Relaxed structures: P63mc MgTe(10-10) on Pnma GeSe(100)

1 cell of MgTe(10-10) on 2 of GeSe(100), with [1-210] along [001]; the film is strained by +1.8% and +0.4% in the plane and −1.0% along its normal. The learned potential PET-MAD placed the film on the substrate, for up to three pairs of terminations. DFT then relaxed up to 6 Å on each side of the interface, with the rest of the substrate held and the rest of the film rigid, and the same atoms of each slab alone.

The strained slab of P63mc MgTe(10-10) alone (10 Mg and 10 Te atoms), relaxed in r2SCAN+rVV10:
20
Lattice="0 4.5711 0 -7.5709 0 0 0 0 30.72" pbc="T T F"
Te -6.273 0.146 6.715
Mg -3.749 0.152 7.57
Mg -7.007 2.433 8.1
Te -2.328 2.438 8.217
Te -6.068 2.445 10.794
Mg -3.263 2.445 10.868
Mg -7.008 0.161 12.104
Te -2.248 0.16 12.102
Te -6.034 0.159 14.721
Mg -3.223 0.162 14.719
Mg -7.008 2.446 16.007
Te -2.248 2.446 16.005
Te -6.034 2.445 18.624
Mg -3.223 2.447 18.622
Mg -7.04 0.159 19.854
Te -2.273 0.16 19.929
Te -6.112 0.152 22.513
Mg -3.218 0.147 22.616
Mg -7.528 2.437 23.167
Te -2.485 2.431 24.005
